Relaxed surfaces of NHfTa (P3m1)

Miller indices refer to the conventional cell with roughly a = 3.1 Å, c = 5.0 Å. A slab's termination, or an adsorbate's site, needn't be the most stable one. Unless it was free, the lattice is the bulk crystal's, which may come from another functional.

A (01-11) slab (7 Hf, 7 N and 7 Ta atoms), relaxed in r2SCAN with the first 9 atoms held:
21
Lattice="3.1387 0 0 -1.5694 5.7036 0 0 0 29.7126" pbc="T T F"
Ta 1.569 1.072 12.279
N 0 2.604 12.479
Hf 1.569 4.184 12.654
Ta 0 2.368 14.669
N 1.569 3.9 14.869
Hf 0 5.479 15.044
Ta 1.569 3.663 17.059
N 0 5.195 17.259
Hf 0 1.071 17.433
N 1.571 5.668 7.595
Ta 0.002 4.245 7.694
Hf 1.57 1.513 7.852
Ta 1.57 5.498 9.931
N 1.57 1.312 10.069
Hf 0 2.887 10.256
Ta 0 4.933 19.432
N 0 0.783 19.639
Hf 1.569 2.381 19.816
Ta -0.001 0.649 21.739
N 1.569 2.097 22.14
Hf 0 3.662 22.178

A (01-12) slab (9 Hf, 9 N and 9 Ta atoms), relaxed in r2SCAN with the first 11 atoms held:
27
Lattice="3.1387 0 0 0 7.3958 0 0 0 30.3942" pbc="T T F"
Ta 1.569 2.492 11.837
Hf 0 0.16 13.029
N 1.569 6.005 13.374
Ta 0 4.49 13.68
Hf 1.569 2.158 14.872
N 0 0.607 15.217
Ta 1.569 6.488 15.523
Hf 0 4.156 16.715
N 1.569 2.605 17.06
Ta 0 1.091 17.365
Hf 1.569 6.154 18.558
Hf 1.569 1.46 7.606
N 0 7.292 7.79
Ta 1.569 5.975 8.311
Hf 0 3.544 9.292
N 1.569 2.01 9.713
Ta 0 0.529 10.037
Hf 1.569 5.547 11.19
N 0 3.996 11.513
N 0 4.592 18.91
Ta 1.569 3.09 19.208
Hf 0 0.777 20.375
N 1.569 6.595 20.677
Ta 0 5.036 21.079
Hf 1.569 2.709 22.265
Ta 1.569 7.085 22.646
N 0 1.191 22.689
